Relaxed structures: Ca2Ru3CoB4

In Ca2Ru3CoB4, one Ru atom in 12 (site 3 of 3) was replaced by Cu or Pd. All runs used one cell of 40 atoms, in which the atoms and the lattice relaxed.

Cu substituting for Ru (site 3 of 3) in Ca2Ru3CoB4 (P-4m2), 1 in 12, relaxed in r2SCAN:
{"group": "I-4m2", "cell": {"a": 7.699, "c": 19.729}, "sites": [["B", "8i", 0, 0.2496, 0.7169], ["B", "8i", 0, 0.2499, 0.5381], ["B", "8i", 0, 0.2504, 0.2156], ["B", "8i", 0, 0.2578, 0.0388], ["Ca", "8i", 0, 0.2504, 0.872], ["Ca", "8i", 0, 0.2515, 0.3727], ["Co", "2c", 0, 0.5, 0.25], ["Co", "2d", 0, 0.5, 0.75], ["Co", "4e", 0, 0, 0.2494], ["Cu", "2a", 0, 0, 0], ["Ru", "2b", 0, 0, 0.5], ["Ru", "4f", 0, 0.5, 0.5026], ["Ru", "8g", 0.2442, 0.2442, 0], ["Ru", "8h", 0.2498, 0.2502, 0.25]]}

Cu substituting for Ru (site 3 of 3) in Ca2Ru3CoB4 (P-4m2), 1 in 12, relaxed in PBEsol:
{"group": "I-4m2", "cell": {"a": 7.633, "c": 19.524}, "sites": [["B", "8i", 0, 0.2494, 0.7151], ["B", "8i", 0, 0.2506, 0.2129], ["B", "8i", 0, 0.2508, 0.5392], ["B", "8i", 0, 0.2566, 0.0424], ["Ca", "8i", 0, 0.2496, 0.8724], ["Ca", "8i", 0, 0.2513, 0.3726], ["Co", "2c", 0, 0.5, 0.25], ["Co", "2d", 0, 0.5, 0.75], ["Co", "4e", 0, 0, 0.2493], ["Cu", "2a", 0, 0, 0], ["Ru", "2b", 0, 0, 0.5], ["Ru", "4f", 0, 0.5, 0.501], ["Ru", "8g", 0.2435, 0.2435, 0], ["Ru", "8h", 0.2495, 0.2505, 0.25]]}

Cu substituting for Ru (site 3 of 3) in Ca2Ru3CoB4 (P-4m2), 1 in 12, relaxed in r2SCAN+rVV10:
{"group": "I-4m2", "cell": {"a": 7.673, "c": 19.595}, "sites": [["B", "8i", 0, 0.2495, 0.7161], ["B", "8i", 0, 0.2503, 0.5387], ["B", "8i", 0, 0.2504, 0.2144], ["B", "8i", 0, 0.2574, 0.0404], ["Ca", "8i", 0, 0.2498, 0.8721], ["Ca", "8i", 0, 0.2515, 0.3726], ["Co", "2c", 0, 0.5, 0.25], ["Co", "2d", 0, 0.5, 0.75], ["Co", "4e", 0, 0, 0.2494], ["Cu", "2a", 0, 0, 0], ["Ru", "2b", 0, 0, 0.5], ["Ru", "4f", 0, 0.5, 0.502], ["Ru", "8g", 0.2439, 0.2439, 0], ["Ru", "8h", 0.2497, 0.2503, 0.25]]}

Pd substituting for Ru (site 3 of 3) in Ca2Ru3CoB4 (P-4m2), 1 in 12, relaxed in r2SCAN:
{"group": "I-4m2", "cell": {"a": 7.763, "c": 19.635}, "sites": [["B", "8i", 0, 0.2476, 0.5384], ["B", "8i", 0, 0.2497, 0.718], ["B", "8i", 0, 0.2503, 0.2169], ["B", "8i", 0, 0.261, 0.0351], ["Ca", "8i", 0, 0.2502, 0.8719], ["Ca", "8i", 0, 0.2516, 0.3729], ["Co", "2c", 0, 0.5, 0.25], ["Co", "2d", 0, 0.5, 0.75], ["Co", "4e", 0, 0, 0.2496], ["Pd", "2a", 0, 0, 0], ["Ru", "2b", 0, 0, 0.5], ["Ru", "4f", 0, 0.5, 0.5055], ["Ru", "8g", 0.2489, 0.2489, 0], ["Ru", "8h", 0.2498, 0.2502, 0.25]]}

Pd substituting for Ru (site 3 of 3) in Ca2Ru3CoB4 (P-4m2), 1 in 12, relaxed in PBEsol:
{"group": "I-4m2", "cell": {"a": 7.71, "c": 19.417}, "sites": [["B", "8i", 0, 0.248, 0.5395], ["B", "8i", 0, 0.2497, 0.7164], ["B", "8i", 0, 0.2503, 0.2153], ["B", "8i", 0, 0.2601, 0.0374], ["Ca", "8i", 0, 0.25, 0.8721], ["Ca", "8i", 0, 0.2515, 0.3729], ["Co", "2c", 0, 0.5, 0.25], ["Co", "2d", 0, 0.5, 0.75], ["Co", "4e", 0, 0, 0.2496], ["Pd", "2a", 0, 0, 0], ["Ru", "2b", 0, 0, 0.5], ["Ru", "4f", 0, 0.5, 0.5045], ["Ru", "8g", 0.2487, 0.2487, 0], ["Ru", "8h", 0.2497, 0.2503, 0.25]]}

Pd substituting for Ru (site 3 of 3) in Ca2Ru3CoB4 (P-4m2), 1 in 12, relaxed in r2SCAN+rVV10:
{"group": "I-4m2", "cell": {"a": 7.743, "c": 19.481}, "sites": [["B", "8i", 0, 0.2478, 0.5389], ["B", "8i", 0, 0.2497, 0.7172], ["B", "8i", 0, 0.2503, 0.2161], ["B", "8i", 0, 0.2608, 0.0362], ["Ca", "8i", 0, 0.2498, 0.8719], ["Ca", "8i", 0, 0.2516, 0.3728], ["Co", "2c", 0, 0.5, 0.25], ["Co", "2d", 0, 0.5, 0.75], ["Co", "4e", 0, 0, 0.2496], ["Pd", "2a", 0, 0, 0], ["Ru", "2b", 0, 0, 0.5], ["Ru", "4f", 0, 0.5, 0.5051], ["Ru", "8g", 0.2487, 0.2487, 0], ["Ru", "8h", 0.2498, 0.2502, 0.25]]}
